Relaxed crystal structures

RbTa(AsO4)2 (P-3), relaxed in r2SCAN:
{"group": "P-3", "cell": {"a": 5.14, "c": 8.831}, "sites": [["Ta", "1a", 0, 0, 0], ["Rb", "1b", 0, 0, 0.5], ["As", "2d", "1/3", "2/3", 0.206], ["O", "2d", "1/3", "2/3", 0.3901], ["O", "6g", 0.2744, 0.336, 0.1308]]}

Mg3ZnGaTaO8 (R3m), relaxed in r2SCAN:
{"group": "R3m", "cell": {"a": 5.933, "c": 14.893}, "sites": [["Ta", "3a", 0, 0, 0], ["Mg", "9b", 0.4991, 0.5009, 0.5041], ["Ga", "3a", 0, 0, 0.3719], ["Zn", "3a", 0, 0, 0.6423], ["O", "3a", 0, 0, 0.2477], ["O", "3a", 0, 0, 0.7693], ["O", "9b", 0.1591, 0.8409, 0.0846], ["O", "9b", 0.8465, 0.1535, 0.9252]]}

LiMg5TaO8 (Immm), relaxed in r2SCAN:
{"group": "Immm", "cell": {"a": 5.988, "b": 6.034, "c": 8.534}, "sites": [["Ta", "2a", 0, 0, 0], ["Li", "2b", 0, 0.5, 0.5], ["Mg", "2d", 0.5, 0, 0.5], ["Mg", "8k", 0.25, 0.25, 0.25], ["O", "4i", 0, 0, 0.2336], ["O", "4j", 0.5, 0, 0.2579], ["O", "8n", 0.2288, 0.2344, 0]]}

NaCa5TaO8 (Immm), relaxed in r2SCAN:
{"group": "Immm", "cell": {"a": 6.729, "b": 6.705, "c": 9.434}, "sites": [["Ta", "2a", 0, 0, 0], ["Na", "2b", 0, 0.5, 0.5], ["Ca", "2d", 0.5, 0, 0.5], ["Ca", "8k", 0.25, 0.25, 0.25], ["O", "4i", 0, 0, 0.2148], ["O", "4j", 0.5, 0, 0.2566], ["O", "8n", 0.2065, 0.2142, 0]]}

KSr5TaO8 (Immm), relaxed in r2SCAN:
{"group": "Immm", "cell": {"a": 7.273, "b": 7.1, "c": 10.089}, "sites": [["Ta", "2a", 0, 0, 0], ["K", "2b", 0, 0.5, 0.5], ["Sr", "2d", 0.5, 0, 0.5], ["Sr", "8k", 0.25, 0.25, 0.25], ["O", "4i", 0, 0, 0.2037], ["O", "4j", 0.5, 0, 0.2598], ["O", "8n", 0.1918, 0.204, 0]]}

KSr5TaO8 (Immm), relaxed in PBEsol:
{"group": "Immm", "cell": {"a": 7.223, "b": 7.052, "c": 10.019}, "sites": [["Ta", "2a", 0, 0, 0], ["K", "2b", 0, 0.5, 0.5], ["Sr", "2d", 0.5, 0, 0.5], ["Sr", "8k", 0.25, 0.25, 0.25], ["O", "4i", 0, 0, 0.2049], ["O", "4j", 0.5, 0, 0.2596], ["O", "8n", 0.1929, 0.2053, 0]]}

KSr5TaO8 (I4mm), relaxed in r2SCAN:
{"group": "I4mm", "cell": {"a": 3.835, "c": 33.632}, "sites": [["Ta", "2a", 0, 0, 0], ["K", "2a", 0, 0, 0.5618], ["Sr", "2a", 0, 0, 0.137], ["Sr", "2a", 0, 0, 0.7118], ["Sr", "2a", 0, 0, 0.2865], ["Sr", "2a", 0, 0, 0.8613], ["Sr", "2a", 0, 0, 0.4368], ["O", "2a", 0, 0, 0.0559], ["O", "2a", 0, 0, 0.6394], ["O", "2a", 0, 0, 0.2119], ["O", "2a", 0, 0, 0.7875], ["O", "2a", 0, 0, 0.3625], ["O", "2a", 0, 0, 0.9352], ["O", "4b", 0, 0.5, 0.9934]]}

KSr5TaO8 (Immm), relaxed in r2SCAN:
{"group": "Immm", "cell": {"a": 7.276, "b": 6.99, "c": 10.025}, "sites": [["Ta", "2a", 0, 0, 0], ["K", "2c", 0.5, 0.5, 0], ["Sr", "2d", 0.5, 0, 0.5], ["Sr", "8k", 0.25, 0.25, 0.25], ["O", "4i", 0, 0, 0.2097], ["O", "4j", 0.5, 0, 0.263], ["O", "8n", 0.191, 0.208, 0]]}
